Relaxed crystal structures

MnCuAs (P4/nmm), relaxed in PBE:
{"group": "P4/nmm", "origin": 2, "cell": {"a": 3.683, "c": 6.404}, "sites": [["Cu", "2a", 0.75, 0.25, 0], ["Mn", "2c", 0.25, 0.25, 0.6505], ["As", "2c", 0.25, 0.25, 0.273]]}
